Relaxed structures: I-42d CuInS2(110) on P21/c LaTaO4(100)

2 cells of CuInS2(110) on 2 of LaTaO4(100), with [1-10] along [001]; the film is strained by +0.3% and +0.2% in the plane and −0.1% along its normal. The learned potential PET-MAD placed the film on the substrate, for up to three pairs of terminations. DFT then relaxed up to 6 Å on each side of the interface, with the rest of the substrate held and the rest of the film rigid, and the same atoms of each slab alone.

The interface (24 Cu, 24 In, 24 La, 96 O, 48 S and 24 Ta atoms), relaxed in r2SCAN+rVV10:
240
Lattice="0 7.7989 0 -11.1223 0 0 0 0 57.6" pbc="T T F"
O -11.079 1.826 6.747
O -5.517 1.826 6.747
O -8.385 5.723 6.748
O -2.824 5.723 6.748
O -8.281 1.549 7.064
O -2.72 1.549 7.064
O -5.62 5.449 7.063
O -0.059 5.449 7.063
La -7.017 3.585 7.36
La -1.456 3.585 7.36
La -6.885 7.484 7.367
La -1.324 7.484 7.367
Ta -9.809 1.712 8.175
Ta -4.247 1.712 8.175
Ta -9.654 5.61 8.176
Ta -4.093 5.61 8.176
O -9.312 3.674 8.269
O -3.75 3.674 8.269
O -10.151 7.573 8.266
O -4.59 7.573 8.266
O -6.008 2.254 9.196
O -0.446 2.254 9.196
O -7.895 6.155 9.198
O -2.334 6.155 9.198
O -8.781 1.475 9.907
O -3.22 1.475 9.907
O -10.682 5.376 9.908
O -5.121 5.376 9.908
O -6.486 0.027 10.797
O -0.924 0.027 10.797
Ta -7.049 1.917 10.816
Ta -1.488 1.917 10.816
O -7.417 3.927 10.799
O -1.855 3.927 10.799
Ta -6.853 5.817 10.818
Ta -1.292 5.817 10.818
La -9.851 0.104 12.127
La -4.29 0.104 12.127
O -5.617 2.197 12.078
O -0.056 2.197 12.078
La -9.613 4.004 12.127
La -4.052 4.004 12.127
O -8.286 6.096 12.078
O -2.725 6.096 12.078
O -8.25 1.884 12.42
O -2.689 1.884 12.42
O -5.653 5.783 12.42
O -0.092 5.783 12.42
O -11.03 0.253 14.171
O -5.469 0.253 14.171
O -8.434 4.153 14.171
O -2.873 4.153 14.171
La -7.07 2.033 14.463
La -1.509 2.033 14.463
O -11.067 3.839 14.512
O -5.506 3.839 14.512
La -6.833 5.932 14.463
La -1.271 5.932 14.463
O -8.397 7.739 14.512
O -2.836 7.739 14.512
Ta -9.821 0.177 15.775
Ta -4.26 0.177 15.775
O -9.263 2.111 15.781
O -3.702 2.111 15.781
Ta -9.643 4.077 15.775
Ta -4.082 4.077 15.775
O -10.201 6.011 15.781
O -4.64 6.011 15.781
O -6.032 0.714 16.625
O -0.471 0.714 16.625
O -7.871 4.613 16.625
O -2.31 4.613 16.625
O -10.651 3.814 17.431
O -5.09 3.814 17.431
O -8.813 7.713 17.431
O -3.252 7.713 17.431
Ta -7.04 0.451 18.281
Ta -1.479 0.451 18.281
O -7.421 2.416 18.276
O -1.86 2.416 18.276
Ta -6.863 4.35 18.281
Ta -1.301 4.35 18.281
O -6.482 6.316 18.276
O -0.921 6.316 18.276
O -5.617 0.688 19.544
O -0.056 0.688 19.544
O -8.286 4.587 19.544
O -2.725 4.587 19.544
La -9.613 2.494 19.593
La -4.052 2.494 19.593
La -9.851 6.394 19.593
La -4.29 6.394 19.593
O -8.25 0.375 19.886
O -2.689 0.375 19.886
O -5.653 4.274 19.886
O -0.092 4.274 19.886
O -8.434 2.643 21.637
O -2.873 2.643 21.637
O -11.03 6.543 21.637
O -5.469 6.543 21.637
La -7.07 0.524 21.93
La -1.509 0.524 21.93
La -6.833 4.423 21.93
La -1.271 4.423 21.93
O -11.067 2.33 21.979
O -5.506 2.33 21.979
O -8.397 6.23 21.979
O -2.836 6.23 21.979
Ta -9.623 2.57 23.243
Ta -4.098 2.593 23.235
O -4.666 4.491 23.218
Ta -9.84 6.457 23.244
Ta -4.235 6.478 23.244
O -9.274 0.6 23.283
O -3.692 0.605 23.279
O -10.187 4.493 23.256
O -7.819 3.038 24.035
O -2.291 3.115 24.095
O -0.465 6.947 24.095
O -5.952 7.027 24.21
O -3.17 6.033 24.769
O -10.666 2.315 24.924
O -5.064 2.349 24.912
O -8.765 6.197 24.875
O -1.823 0.891 25.701
Ta -1.32 2.849 25.744
O -6.463 4.809 25.733
O -7.352 0.892 25.801
Ta -6.906 2.842 25.799
Ta -7.082 6.688 25.784
Ta -1.478 6.744 25.813
O -0.917 4.772 25.864
O -8.529 3.129 26.695
La -9.626 0.981 26.85
La -4.1 0.959 26.882
O -2.852 2.999 26.875
La -4.268 4.846 26.864
O -0.027 6.971 27.019
O -2.869 6.709 27.107
La -9.931 4.902 27.274
O -8.349 6.693 27.294
O -5.73 6.874 27.277
O -5.756 2.769 27.398
O -0.184 2.702 27.52
In -6.983 6.75 29.175
Cu -6.499 2.919 29.31
S -8.047 1.178 29.382
In -1.317 2.742 29.354
S -2.518 4.91 29.388
S -2.71 0.798 29.457
S -8.042 4.595 29.513
Cu -1.467 6.83 29.892
S -5.271 2.745 31.19
S -10.802 6.651 31.175
S -5.415 6.897 31.242
S -10.928 2.999 31.34
Cu -9.468 4.767 31.258
Cu -3.978 0.867 31.355
In -9.506 0.976 31.368
In -4.018 4.865 31.376
S -2.54 1.03 33.124
S -8.112 4.943 33.124
In -6.728 2.885 33.203
Cu -1.168 2.879 33.203
Cu -6.693 6.766 33.157
In -1.161 6.767 33.215
S -8.083 0.806 33.371
S -2.545 4.714 33.36
S -10.9 2.76 35.046
S -5.339 6.66 35.046
Cu -9.513 0.925 35.16
In -3.955 0.921 35.157
In -9.516 4.821 35.157
Cu -3.951 4.824 35.16
S -5.337 2.987 35.268
S -10.898 6.887 35.268
S -8.116 1.039 36.989
S -2.555 4.938 36.989
Cu -6.732 2.875 37.097
In -1.175 2.873 37.099
In -6.736 6.772 37.099
Cu -1.171 6.775 37.097
S -2.559 0.811 37.21
S -8.12 4.711 37.21
S -5.339 2.76 38.927
S -10.9 6.66 38.927
In -9.516 0.921 39.038
Cu -3.951 0.925 39.041
Cu -9.513 4.824 39.041
In -3.955 4.821 39.038
S -10.898 2.987 39.149
S -5.337 6.887 39.149
S -2.555 1.039 40.87
S -8.116 4.938 40.87
In -6.736 2.873 40.981
Cu -1.171 2.875 40.979
Cu -6.732 6.775 40.979
In -1.175 6.772 40.981
S -8.12 0.811 41.092
S -2.559 4.711 41.092
S -10.9 2.76 42.809
S -5.339 6.66 42.809
Cu -9.513 0.925 42.923
In -3.955 0.921 42.92
In -9.516 4.821 42.92
Cu -3.951 4.824 42.923
S -5.337 2.987 43.031
S -10.898 6.887 43.031
S -8.116 1.039 44.752
S -2.555 4.938 44.752
Cu -6.732 2.875 44.86
In -1.175 2.873 44.862
In -6.736 6.772 44.862
Cu -1.171 6.775 44.86
S -2.559 0.811 44.973
S -8.12 4.711 44.973
S -5.351 2.772 46.683
S -10.912 6.672 46.683
In -9.499 0.907 46.807
Cu -3.965 0.939 46.815
Cu -9.526 4.838 46.815
In -3.938 4.807 46.807
S -10.886 2.975 46.915
S -5.325 6.874 46.915
S -2.511 1.125 48.603
S -8.072 5.024 48.603
In -6.773 2.942 48.738
In -1.212 6.842 48.738
S -8.042 0.799 48.82
S -2.481 4.698 48.82
Cu -0.952 2.893 48.908
Cu -6.513 6.793 48.908
In -4.395 0.795 50.144
Cu -9.876 0.952 50.09
In -9.956 4.695 50.144
Cu -4.314 4.851 50.09
S -5.357 2.959 50.752
S -10.919 6.858 50.752
S -10.975 2.691 50.885
S -5.414 6.59 50.885

The strained slab of I-42d CuInS2(110) alone (24 Cu, 24 In and 48 S atoms), relaxed in r2SCAN+rVV10:
96
Lattice="0 7.7989 0 -11.1223 0 0 0 0 35.84" pbc="T T F"
S -2.645 0.715 7.057
S -8.206 4.615 7.057
S -8.145 1.012 7.164
S -2.584 4.911 7.164
In -1.626 2.738 7.755
Cu -7.094 2.884 7.823
In -7.187 6.638 7.755
Cu -1.533 6.784 7.823
Cu -3.778 0.945 9.012
Cu -9.339 4.844 9.012
S -5.279 2.745 9.11
S -10.841 6.644 9.11
In -9.563 0.986 9.187
In -4.002 4.885 9.187
S -10.872 3.072 9.313
S -5.311 6.971 9.313
S -2.557 1.031 11.008
S -8.118 4.931 11.008
In -6.74 2.858 11.128
Cu -1.186 2.888 11.114
Cu -6.747 6.788 11.114
In -1.179 6.757 11.128
S -8.145 0.814 11.243
S -2.584 4.713 11.243
S -10.913 2.76 12.956
S -5.352 6.66 12.956
Cu -9.525 0.925 13.07
In -3.967 0.921 13.067
In -9.529 4.821 13.067
Cu -3.964 4.824 13.07
S -5.349 2.987 13.178
S -10.91 6.886 13.178
S -8.129 1.039 14.899
S -2.568 4.938 14.899
Cu -6.744 2.875 15.008
In -1.187 2.873 15.01
In -6.748 6.772 15.01
Cu -1.183 6.775 15.008
S -2.571 0.811 15.12
S -8.132 4.71 15.12
S -5.352 2.76 16.838
S -10.913 6.66 16.838
In -9.529 0.921 16.949
In -3.967 4.821 16.949
Cu -3.964 0.925 16.952
Cu -9.525 4.824 16.952
S -10.91 2.987 17.06
S -5.349 6.886 17.06
S -2.568 1.039 18.781
S -8.129 4.938 18.781
In -6.748 2.873 18.891
Cu -1.183 2.875 18.889
Cu -6.744 6.775 18.889
In -1.187 6.772 18.891
S -8.132 0.811 19.002
S -2.571 4.71 19.002
S -10.913 2.76 20.719
S -5.352 6.66 20.719
Cu -9.525 0.925 20.833
In -3.967 0.921 20.83
In -9.529 4.821 20.83
Cu -3.964 4.824 20.833
S -5.349 2.987 20.941
S -10.91 6.886 20.941
S -8.129 1.039 22.662
S -2.568 4.938 22.662
Cu -6.744 2.875 22.77
In -1.187 2.873 22.773
In -6.748 6.772 22.773
Cu -1.183 6.775 22.77
S -2.571 0.811 22.883
S -8.132 4.71 22.883
S -5.363 2.772 24.594
S -10.924 6.671 24.594
In -9.511 0.907 24.718
Cu -3.978 0.938 24.725
Cu -9.539 4.838 24.725
In -3.95 4.807 24.718
S -10.899 2.975 24.826
S -5.337 6.874 24.826
S -2.523 1.125 26.514
S -8.085 5.024 26.514
In -6.786 2.942 26.648
In -1.224 6.841 26.648
S -8.055 0.798 26.731
S -2.494 4.698 26.731
Cu -0.964 2.893 26.818
Cu -6.525 6.793 26.818
Cu -9.888 0.952 28
Cu -4.327 4.851 28
In -4.407 0.795 28.054
In -9.968 4.695 28.054
S -5.37 2.959 28.663
S -10.931 6.858 28.663
S -10.988 2.691 28.795
S -5.426 6.59 28.795
